Relaxed surfaces of PdS2 (P21/c)

Miller indices refer to the conventional cell with roughly a = 4.1 Å, b = 5.5 Å, c = 5.6 Å, beta = 112.3°. A slab's termination, or an adsorbate's site, needn't be the most stable one. Unless it was free, the lattice is the bulk crystal's, which may come from another functional.

A (100) slab (8 Pd and 16 S atoms), relaxed in r2SCAN+rVV10:
24
Lattice="5.4407 0 0 0 5.5509 0 0 0 26.9432" pbc="T T F"
S 0.567 0.963 7.107
S 2.154 3.739 7.107
Pd 2.712 1.58 7.768
Pd 0.008 4.355 7.768
S 4.879 2.189 8.38
S 3.282 4.965 8.38
S 2.157 2.533 10.93
S 0.564 5.309 10.93
Pd 2.72 0.369 11.569
Pd 0 3.144 11.569
S 4.877 0.979 12.206
S 3.284 3.754 12.206
S 2.156 1.322 14.737
S 0.564 4.097 14.737
Pd 0 1.932 15.375
Pd 2.721 4.707 15.375
S 3.284 2.542 16.013
S 4.877 5.318 16.013
S 2.159 0.111 18.563
S 0.562 2.886 18.563
Pd 5.433 0.72 19.175
Pd 2.728 3.496 19.175
S 3.287 1.337 19.836
S 4.874 4.112 19.836
